Relaxed structures: amorphous Sb27Ga17Te50Se6

A learned potential made each cell by melting and quenching, and DFT then relaxed it at 0 K.

A cell of the glass, with its volume free (17 Ga, 27 Sb, 6 Se and 50 Te atoms), relaxed in r2SCAN+rVV10:
100
Lattice="14.9507 0 0 0 14.9507 0 0 0 14.9507" pbc="T T T"
Te 6.795 5.819 0.051
Sb 6.459 2.911 0.232
Ga 3.132 9.246 0.447
Te 6.957 14.39 0.763
Se 3.02 5.251 0.998
Sb 3.696 2.6 1.347
Te 11.308 14.253 1.257
Te 0.77 8.809 1.467
Te 0.056 0.915 1.63
Sb 12.149 1.959 1.609
Sb 9.106 8.332 1.567
Te 14.13 4.877 1.97
Ga 5.074 6.092 1.955
Te 3.451 14.217 2.081
Ga 1.285 6.355 2.344
Ga 8.99 14.912 2.325
Te 4.906 8.686 2.383
Sb 12.489 10.812 2.4
Sb 11.134 6.458 2.532
Te 9.186 2.555 2.747
Te 9.665 10.874 2.693
Sb 0.955 13.224 3.119
Te 8.673 6.774 3.94
Te 12.9 8.44 4.03
Te 5.675 4.897 4.133
Ga 3.409 0.669 4.294
Te 5.515 11.916 4.404
Te 1.663 2.603 4.537
Ga 3.295 8.406 4.49
Te 12.835 12.775 4.514
Te 1.592 10.381 4.585
Te 5.902 1.314 4.656
Se 1.804 6.485 4.728
Sb 12.533 1.428 4.85
Te 9.142 13.852 4.885
Te 12.463 4.298 5.01
Ga 3.296 4.521 5.08
Sb 9.713 1.681 5.428
Sb 6.831 9.575 5.498
Sb 10.74 9.406 5.74
Ga 6.582 13.978 5.666
Te 1.845 13.987 5.818
Sb 10.076 4.9 6.523
Sb 3.26 11.508 6.571
Sb 13.107 10.893 6.668
Te 4.546 8.512 6.789
Te 13.513 0.309 7.222
Te 4.11 4.569 7.623
Te 11.301 7.311 7.624
Sb 4.628 1.683 7.785
Te 8.313 10.346 7.83
Te 14.737 4.555 7.886
Se 5.957 13.517 7.953
Te 14.942 8.353 8.138
Se 7.505 6.062 8.21
Ga 13.248 2.47 8.565
Te 10.735 3.252 8.711
Te 7.275 2.174 8.797
Ga 8.909 7.94 8.796
Te 1.148 10.835 8.758
Ga 12.147 11.933 8.944
Te 10.183 14.014 8.962
Ga 2.056 3.876 9.146
Ga 7.561 14.591 9.388
Te 2.574 1.408 9.755
Ga 13.358 8.402 10.237
Se 11.512 9.997 10.329
Te 5.409 9.919 10.406
Sb 8.064 4.948 10.515
Te 13.854 13.252 10.523
Ga 14.434 4.686 10.586
Te 14.033 2.116 11.05
Te 12.231 6.104 11.023
Sb 2.418 8.892 10.99
Se 1.725 5.316 11.079
Te 5.321 4.865 11.275
Te 8.95 7.705 11.409
Sb 11.453 14.671 11.43
Sb 7.887 11.178 11.641
Sb 3.385 11.499 11.595
Te 6.573 13.758 11.741
Te 14.857 8.793 12.399
Sb 5.327 2.35 12.535
Te 9.254 1.888 12.653
Sb 6.019 7.833 12.714
Sb 13.115 11.041 12.766
Te 10.185 12.576 13.145
Te 2.405 14.738 13.247
Te 3.251 7.517 13.444
Sb 2.634 2.574 13.558
Ga 8.436 14.543 13.581
Sb 11.8 2.924 13.725
Ga 12.296 6.592 13.683
Sb 14.699 14.586 14.053
Te 14.443 5.148 14.196
Sb 6.881 10.252 14.26
Te 4.281 11.487 14.352
Te 11.752 9.03 14.504
Te 10.295 5.13 14.594
Te 0.249 11.906 14.695

A cell of the glass, with its volume free (17 Ga, 27 Sb, 6 Se and 50 Te atoms), relaxed in r2SCAN+rVV10:
100
Lattice="14.9057 0 0 0 14.9057 0 0 0 14.9057" pbc="T T T"
Sb 3.989 7.051 0.208
Ga 1.371 13.573 0.203
Te 7.742 7.908 0.279
Sb 13.078 6.111 0.377
Te 3.446 0.092 0.643
Ga 8.079 12.38 0.711
Te 13.87 14.169 0.711
Sb 10.243 9.051 0.824
Ga 8.973 1.721 1.116
Sb 5.127 3.07 1.1
Se 2.043 11.264 1.246
Te 1.446 7.329 1.448
Te 7.474 14.641 1.854
Ga 4.457 11.265 1.972
Te 13.717 3.934 2.08
Te 5.658 5.364 2.608
Te 10.834 6.885 2.624
Ga 7.264 8.689 2.722
Te 8.873 10.812 2.776
Se 4.845 9.045 2.972
Te 2.607 2.587 3.232
Ga 13.862 14.702 3.283
Te 13.468 10.157 3.377
Te 11.411 13.465 3.396
Ga 0.857 11.331 3.525
Te 9.592 2.484 3.585
Te 4.606 13.168 3.724
Sb 2.947 5.322 3.905
Sb 13.699 5.925 4.087
Te 1.117 13.754 4.298
Se 13.385 1.793 4.519
Sb 9.127 14.775 4.556
Te 7.642 7.329 4.981
Sb 7.003 3.99 5.12
Ga 12.297 11.651 5.189
Ga 4.685 9.804 5.33
Te 2.053 9.871 5.436
Sb 10.491 7.682 5.471
Te 6.31 11.849 5.515
Te 6.162 1.196 5.604
Ga 3.715 2.183 5.623
Te 11.51 4.799 5.65
Te 0.706 4.917 5.974
Ga 0.164 2.295 6.114
Te 4.338 4.69 6.347
Te 10.117 10.74 6.398
Se 2.082 1.1 6.965
Te 13.566 13.156 7.02
Te 13.438 8.451 7.115
Te 10.346 0.91 7.172
Te 5.133 8.257 7.432
Sb 2.835 12.113 7.369
Te 8.258 4.134 7.865
Sb 7.665 1.427 8.424
Ga 11.383 9.413 8.358
Te 13.829 2.218 8.48
Sb 12.045 4.476 8.473
Sb 1.901 7.566 8.474
Sb 7.074 10.742 8.642
Sb 10.987 13.369 8.637
Te 9.985 7.193 8.707
Sb 0.435 11.961 8.994
Te 14.259 6.232 9.239
Sb 4.237 10.308 9.236
Sb 1.286 3.907 9.373
Sb 5.58 5.298 9.353
Te 3.891 14.171 9.633
Te 4.929 2.573 9.705
Te 7.997 13.206 9.897
Sb 1.217 0.099 10.244
Se 3.049 6.077 10.322
Sb 1.147 9.492 10.474
Te 11.766 10.848 10.501
Te 12.256 14.726 10.865
Ga 8.743 7.343 11.035
Te 9.086 2.13 11.128
Te 7.462 9.666 11.341
Ga 9.348 11.51 11.438
Sb 2.032 2.406 11.775
Sb 13.086 4.101 11.811
Sb 13.567 8.383 11.769
Sb 3.63 12.343 11.815
Te 6.817 5.778 11.858
Sb 6.544 2.47 12.411
Te 0.951 13.014 12.457
Ga 10.34 0.198 12.611
Te 10.669 7.411 12.845
Te 3.112 8.807 12.908
Te 0.003 6.011 12.958
Se 6.81 14.829 12.964
Te 14.447 2.048 13.161
Sb 11.014 4.616 13.792
Te 10.038 12.558 13.785
Ga 4.835 13.766 13.755
Te 3.594 4.447 14.029
Te 13.772 10.073 14.067
Te 5.847 11.372 14.638
Te 11.232 1.511 14.731
Ga 1.256 9.333 14.684
Te 7.758 3.734 14.889

A cell of the glass, with its volume free (17 Ga, 27 Sb, 6 Se and 50 Te atoms), relaxed in r2SCAN+rVV10:
100
Lattice="15.0358 0 0 0 15.0358 0 0 0 15.0358" pbc="T T T"
Te 5.295 10.468 0.632
Ga 2.017 4.207 0.7
Te 12.688 8.123 0.706
Sb 7.776 12.008 0.941
Te 2.841 1.668 1.036
Se 9.072 5.439 1.096
Ga 7.867 7.505 1.149
Te 3.577 6.3 1.225
Te 0.103 11.687 1.238
Te 10.87 13.836 1.39
Ga 9.57 1.073 1.48
Ga 0.224 1.587 1.51
Te 9.532 9.753 1.521
Te 14.776 4.092 2.06
Se 3.537 13.519 2.319
Te 7.208 0.281 2.485
Ga 13.944 9.763 2.465
Sb 6.179 2.85 2.97
Se 10.594 2.686 3.06
Ga 1.311 13.012 3.102
Se 14.85 0.056 3.378
Te 0.207 7.748 3.59
Te 6.899 7.228 3.659
Te 11.218 6.385 4.045
Sb 8.551 4.093 4.088
Te 3.344 4.648 4.12
Te 7.12 11.68 4.126
Ga 4.504 12.27 4.07
Te 12.261 10.506 4.331
Te 3.434 9.842 4.463
Te 10.645 14.086 4.91
Ga 7.916 14.194 4.873
Ga 13.089 8.08 4.978
Sb 9.308 8.198 4.964
Ga 5.94 9.337 4.963
Sb 1.622 1.078 5.076
Ga 10.866 1.644 5.296
Sb 0.914 3.929 5.319
Te 1.139 12.197 5.548
Sb 4.842 2.57 5.562
Te 3.896 13.544 6.323
Te 12.983 2.693 6.46
Te 8.896 2.695 6.594
Se 6.15 4.426 6.829
Te 6.514 14.991 6.871
Sb 10.958 5.147 7.054
Sb 4.016 6.076 7.162
Sb 3.467 10.394 7.352
Ga 11.157 13.342 7.422
Te 0.264 0.465 7.462
Te 8.742 6.983 7.496
Te 6.027 9.036 7.502
Te 13.139 11.519 7.533
Te 13.033 7.429 7.583
Sb 10.872 9.475 7.753
Te 2.389 3.808 7.857
Te 1.553 8.155 7.996
Te 9.032 11.972 8.156
Sb 1.84 13.6 8.939
Ga 12.365 2.216 9.024
Te 10.893 0.104 9.26
Sb 14.592 5.1 9.323
Te 5.341 12.135 9.574
Te 10.643 4.077 9.791
Te 4.764 6.589 9.933
Sb 7.035 4.941 10.113
Se 3.146 0.464 10.159
Sb 13.198 11.372 10.372
Te 14.625 2.492 10.483
Te 7.24 1.017 10.598
Sb 1.527 6.861 10.577
Te 10.509 9.207 10.573
Sb 10.388 12.068 10.66
Te 14.574 13.917 10.816
Ga 5.255 14.404 10.846
Sb 12.392 6.168 10.997
Sb 5.387 2.954 11.414
Te 6.133 10.308 11.536
Te 14.457 8.319 11.958
Te 8.289 6.131 12.376
Te 2.138 10.946 12.57
Ga 14.28 3.168 13.043
Te 1.635 4.369 13.095
Sb 2.673 0.667 13.207
Te 8.367 12.326 13.211
Ga 4.579 11.527 13.291
Te 12.406 4.908 13.498
Sb 0.702 13.456 13.456
Te 5.059 14.148 13.543
Sb 4.036 6.961 13.552
Sb 10.69 13.991 13.628
Te 12.442 11.636 13.652
Sb 6.546 8.321 14.032
Sb 10.778 9.42 13.966
Te 9.745 2.108 14.163
Te 5.65 3.402 14.161
Ga 8.118 4.231 14.244
Sb 0.03 6.936 14.333
Te 13.922 0.902 14.378
Sb 2.286 8.898 14.842

A cell of the glass, with its volume free (17 Ga, 27 Sb, 6 Se and 50 Te atoms), relaxed in r2SCAN+rVV10:
100
Lattice="14.9255 0 0 0 14.9255 0 0 0 14.9255" pbc="T T T"
Te 13.42 12.943 0.288
Te 11.634 4.233 0.773
Ga 10.067 2.14 0.903
Te 14.074 1.699 1.139
Se 7.726 2.762 1.109
Sb 12.311 9.873 1.452
Sb 0.232 10.321 1.489
Te 2.52 13.862 1.894
Ga 8.048 4.988 2.025
Te 9.698 12.722 2.031
Sb 7.077 13.847 2.108
Te 5.765 6.199 2.243
Te 2.178 4.782 2.325
Te 12.37 7.284 2.682
Te 4.35 10.736 2.833
Te 8.323 9.199 2.922
Ga 0.274 3.17 2.981
Se 10.711 1.315 3.092
Ga 11.209 3.669 3.324
Sb 0.13 14.211 3.303
Te 0.995 8.374 3.431
Sb 7.678 1.359 3.582
Te 4.757 1.526 3.591
Ga 10.018 7.363 3.822
Te 12.676 11.142 4.016
Se 9.268 5.029 4.136
Ga 5.924 12.423 4.179
Ga 2.27 10.487 4.405
Sb 5.964 8.507 4.643
Te 13.352 4.232 4.711
Te 1.2 1.459 4.904
Sb 5.44 3.834 5.071
Sb 13.439 8.628 5.22
Te 0.94 12.43 5.446
Sb 9.873 11.122 5.462
Te 2.766 4.678 5.638
Te 4.303 13.739 5.912
Te 8.435 14.427 5.876
Te 12.296 14.847 6.015
Te 6.968 10.848 6.132
Ga 13.855 2.042 6.175
Te 10.369 8.405 6.247
Te 3.197 9.434 6.661
Te 6.717 6.731 6.896
Ga 10.032 1.145 7.044
Se 10.188 3.475 7.021
Ga 6.212 0.228 7.08
Te 6.072 2.762 7.587
Te 0.317 6.518 7.743
Te 13.982 10.423 7.753
Ga 4.175 11.69 7.758
Te 10.279 11.89 8.26
Se 14.014 2.929 8.398
Sb 2.799 5.366 8.368
Ga 1.128 8.885 8.369
Ga 12.018 13.934 8.49
Te 2.574 1.399 8.584
Sb 4.8 7.629 8.887
Te 11.636 6.288 9.032
Sb 11.774 9.322 9.345
Te 2.15 12.522 9.309
Sb 11.315 3.285 9.471
Te 6.308 14.098 9.474
Te 10.102 0.541 9.639
Ga 0.23 1.193 9.695
Te 5.584 10.591 9.813
Sb 8.521 6.156 9.869
Ga 3.731 14.51 10.024
Te 13.79 13.956 10.341
Se 2.122 8.634 10.545
Sb 7.256 1.831 10.959
Te 5.784 6.09 11.046
Ga 3.144 10.78 11.001
Te 1.696 4.827 11.227
Te 9.08 8.447 11.497
Sb 4.536 2.859 11.569
Te 9.174 4.016 11.65
Sb 13.363 6.272 11.595
Te 13.35 9.623 11.686
Sb 0.461 2.481 12.083
Te 12.77 3.474 12.267
Sb 7.553 12.579 12.337
Te 10.222 11.789 12.534
Te 4.067 0.152 12.589
Sb 11.5 7.921 13.124
Sb 0.51 13.607 13.217
Sb 7.466 0.363 13.463
Te 2.681 11.671 13.521
Te 10.329 0.726 13.631
Sb 0.756 8.973 13.905
Te 4.816 3.716 14.229
Sb 2.326 5.204 14.316
Te 3.348 7.869 14.387
Te 14.248 6.584 14.503
Sb 6.441 6.972 14.49
Te 6.229 11.26 14.493
Ga 10.806 13.229 14.622
Sb 1.665 0.869 14.851
Te 9.26 6.058 14.9
Sb 8.179 9.26 14.902

A cell of the glass, with its volume free (17 Ga, 27 Sb, 6 Se and 50 Te atoms), relaxed in r2SCAN+rVV10:
100
Lattice="15.1001 0 0 0 15.1001 0 0 0 15.1001" pbc="T T T"
Sb 3.522 14.651 0.145
Se 1.053 5.975 0.206
Ga 2.789 7.77 0.503
Te 0.929 13.706 0.722
Te 12.274 0.191 0.949
Te 10.058 11.283 0.896
Te 11.854 4.385 1.081
Te 12.824 8.166 1.229
Sb 12.811 11.104 1.326
Te 7.789 2.943 1.409
Te 8.93 7.219 1.75
Te 0.422 2.657 1.954
Ga 5.398 9.675 2.246
Te 6.807 14.069 2.257
Ga 12.911 2.313 2.395
Te 4.511 7.22 2.361
Te 3.864 11.76 2.378
Sb 8.976 0.701 2.738
Sb 9.541 4.675 2.795
Sb 1.269 11.19 3.41
Sb 1.027 0.413 3.648
Te 13.9 13.851 3.859
Te 1.447 8.458 4.105
Ga 7.773 12.468 4.061
Te 4.198 1.147 4.206
Te 7.245 9.853 4.179
Te 10.368 12.827 4.453
Te 1.201 4.96 4.784
Te 12.371 2.578 4.881
Te 5.619 4.487 4.918
Sb 10.964 9.78 4.928
Te 12.356 6.979 5.219
Ga 3.224 3.384 5.252
Se 13.32 10.781 5.303
Te 8.748 1.46 5.481
Ga 14.408 8.648 5.533
Te 2.377 12.67 5.764
Sb 14.898 1.832 5.944
Te 8.802 6.617 6.084
Sb 6.094 1.953 6.187
Te 6.84 13.111 6.499
Ga 6.251 10.529 6.58
Sb 13.475 14.485 6.587
Te 3.575 10.19 6.832
Ga 6.421 5.937 6.935
Ga 9.47 12.657 6.934
Sb 1.375 5.67 7.595
Te 10.18 10.228 7.666
Te 2.513 2.769 7.817
Ga 12.957 6.765 7.795
Sb 0.188 12.552 7.787
Se 14.956 8.165 7.884
Te 4.691 7.533 8.072
Ga 9.606 5.302 8.246
Te 14.055 4.427 8.285
Sb 7.311 8.927 8.467
Se 10.157 14.277 8.511
Te 11.014 2.985 8.644
Te 7.216 4.52 9.02
Ga 3.882 11.257 9.309
Se 4.571 13.569 9.314
Sb 1.558 14.646 9.289
Te 11.009 7.116 9.584
Te 7.391 0.885 9.714
Sb 3.96 3.878 10.01
Te 14.508 1.118 10.171
Te 13.279 12.16 10.232
Ga 10.766 12.873 10.322
Sb 6.943 12.91 10.356
Te 1.681 10.625 10.613
Ga 9.65 1.894 10.676
Te 5.839 10.153 10.663
Sb 12.183 4.718 10.989
Te 1.458 4.357 11.267
Sb 5.912 6.11 11.294
Sb 5.183 1.606 11.414
Te 9.511 10.869 11.367
Te 1.676 13.081 11.81
Sb 13.525 14.337 12.054
Te 9.532 4.061 12.19
Te 10.636 14.955 12.172
Te 13.518 7.537 12.296
Te 8.126 7.485 12.42
Se 13.18 2.823 13.027
Sb 6.404 3.718 13.012
Te 3.908 7.547 13.105
Te 6.5 13.644 13.075
Sb 2.48 1.372 13.246
Ga 2.49 5.388 13.396
Ga 10.842 10.355 13.619
Sb 4.085 12.348 13.6
Te 13.295 11.39 13.682
Sb 11.157 7.657 14.027
Sb 11.009 2.282 14.327
Ga 14.819 7.922 14.539
Te 3.893 3.436 14.602
Sb 14.934 1.009 14.676
Sb 6.742 7.076 14.954
Te 6.641 9.888 15.045
Te 1.366 9.887 15.087

A cell of the glass, with its volume free (17 Ga, 27 Sb, 6 Se and 50 Te atoms), relaxed in r2SCAN+rVV10:
100
Lattice="15.0399 0 0 0 15.0399 0 0 0 15.0399" pbc="T T T"
Ga 10.77 7.368 0.349
Te 9.371 13.415 0.301
Sb 14.993 1.967 0.382
Te 8.777 3.568 0.434
Te 11.785 9.9 0.57
Sb 12.143 1.547 0.659
Sb 6.26 12.326 0.872
Se 2.646 5.043 1.207
Te 3.542 11.36 1.36
Sb 0.119 7.765 1.495
Te 13.529 13.176 1.541
Ga 3.94 7.017 1.697
Ga 9.77 11.259 1.756
Te 7.515 9.84 1.93
Sb 2.689 14.115 1.861
Te 5.507 2.156 2.297
Se 10.064 6.926 2.558
Te 11.646 3.492 2.725
Ga 4.158 4.257 2.863
Te 13.255 9.387 2.969
Te 0.715 1.617 3.08
Se 5.798 6.228 3.137
Te 9.168 0.716 3.157
Te 14.484 5.611 3.236
Te 2.346 8.638 3.193
Ga 14.465 14.416 3.586
Ga 12.179 6.957 3.692
Te 6.236 13.165 3.783
Se 10.496 11.875 3.924
Se 0.849 12.432 4.4
Ga 8.805 13.523 4.41
Sb 7.158 2.033 4.575
Sb 8.823 4.472 4.713
Sb 5.305 10.57 4.783
Ga 12.128 2.258 4.909
Sb 1.507 6.77 5.229
Te 3.16 4.334 5.324
Te 12.473 14.735 5.334
Ga 5.097 6.177 5.495
Te 7.871 9.663 5.704
Te 2.8 0.636 5.858
Se 11.275 6.748 5.942
Te 14.16 3.576 6.044
Sb 13.861 11.727 6.137
Ga 2.086 13.28 6.331
Te 14.791 9.079 6.46
Te 3.95 8.2 6.645
Te 10.199 2.938 6.715
Sb 5.424 14.722 6.675
Te 7.137 5.34 6.9
Te 8.648 14.055 6.989
Te 4.377 12.017 7.112
Ga 12.131 4.802 7.167
Sb 14.482 0.803 7.369
Ga 8.643 11.523 7.399
Te 11.198 11.147 8.059
Sb 12.48 8.152 8.207
Sb 6.967 8.219 8.343
Te 0.252 12.955 8.271
Te 1.442 2.715 8.662
Te 1.949 6.335 8.927
Sb 12.36 1.277 9.34
Te 9.592 7.518 9.342
Sb 4.614 4.567 9.527
Te 12.802 5.583 9.544
Te 5.06 14.937 9.509
Te 7.372 10.898 9.646
Te 7.106 2.967 9.958
Ga 9.85 10.019 10.141
Te 14.238 9.607 10.261
Te 3.221 10.47 10.376
Ga 1.648 8.454 10.462
Sb 11.764 13.587 10.522
Sb 2.616 1.004 10.566
Te 5.617 6.881 10.837
Sb 0.844 4.645 10.929
Te 8.998 14.178 11.066
Te 14.226 1.394 11.447
Sb 8.068 5.236 11.617
Te 10.487 3.226 11.839
Sb 3.405 3.507 11.935
Te 11.031 10.84 12.348
Sb 6.418 1.728 12.408
Te 3.28 13.477 12.631
Te 1.432 7.135 12.802
Sb 14.053 8.604 12.919
Ga 8.953 12.308 13.018
Te 12.755 14.597 13.021
Te 6.559 11.15 13.092
Sb 9.144 1.245 13.349
Sb 3.129 10.672 13.299
Te 9.025 7.637 13.472
Sb 6.535 4.255 13.873
Te 0.346 10.806 14.116
Ga 11.243 3.714 14.352
Te 4.794 7.718 14.421
Te 12.713 5.895 14.489
Ga 7.071 8.96 14.531
Te 4.426 14.905 14.762
Sb 0.519 14.142 14.901
